Crystal record: Ni2AlSiGe2 (P1)

This crystal was derived from Ni2AlGe3 (C2221; itself a constructed crystal) by replacing 33.3% of the Ge by Si in an ordered pattern.

Method
Structure relaxed by r2SCAN in our DFT code. Also run on that structure: the hybrid HSEsol+SOC (our DFT code). Relaxed separately: the hybrid HSE06 (our DFT code) and PBEsol (our DFT code).

Computing times, on virtual CPUs of a shared Intel Xeon server
Method | k-points | One run
r2SCAN (our DFT code) | 6×6×5 | 2.5 min on 2 CPUs
r2SCAN (GPAW) | 6×6×5 | not given
PBEsol (our DFT code) | 6×6×5 | 2.8 min on 1 CPU
r2SCAN (our DFT code, second run) | 6×6×5 | 2.8 min on 1 CPU
HSEsol+SOC (our DFT code) | 6×6×5 | 18 min on 16 CPUs
HSE06 (our DFT code) | 6×6×5 | 3.6 min on 6 CPUs
One run is the wall time to compute the 12-atom cell from scratch, at fixed geometry with those k-points, plus any analysis of its bands, orbitals and charges, which differs between methods.

The properties listed below are for a state with no moment on Ni. HSE06 tends to make a metal's bands too wide and its moments too large, so a GGA is often nearer to measurement. HSEsol+SOC tends to make a metal's bands too wide and its moments too large, so a GGA is often nearer to measurement. HSEsol is HSE06's screened hybrid on PBEsol in place of PBE. The density of states is a broadened average over interpolated bands, and can be 20% or more from the value at the Fermi level itself.

Structure
Triclinic, P1 (No. 1), with a = 5.599 Å, b = 5.600 Å, c = 5.984 Å, α = 90.0°, β = 62.1°, γ = 89.9°
Al (0.747, 0.997, 0.998), (0.252, 0.498, 0.998)
Ni (0.864, 0.251, 0.265), (0.123, 0.746, 0.735), (0.638, 0.250, 0.734), (0.367, 0.746, 0.266)
Ge (0.242, 0.997, 0.003), (0.602, 0.604, 0.503), (0.409, 0.092, 0.493), (0.095, 0.405, 0.497)
Si (0.752, 0.499, 0.002), (0.909, 0.914, 0.506)

Properties
Formation energy (eV/atom): r2SCAN gives −0.304, HSE06 gives −0.355, PBEsol gives −0.401
Volume per atom (Å³): r2SCAN gives 13.83, HSE06 gives 13.74, PBEsol gives 13.75
Density of states within 0.4 eV of E_F (states/eV per atom): r2SCAN gives 0.22, HSE06 gives 0.18, PBEsol gives 0.25, HSEsol+SOC gives 0.18

It has no band gap in r2SCAN. It has none in HSEsol+SOC or HSE06 either.

Stability
At 0 K, the machine-learned potential SevenNet-l3i5 finds no imaginary vibration at the zone centre. Its r2SCAN energy of mixing from Ni2AlGe3 and Ni2AlSi3 in the C2221 structure is +10 meV/atom.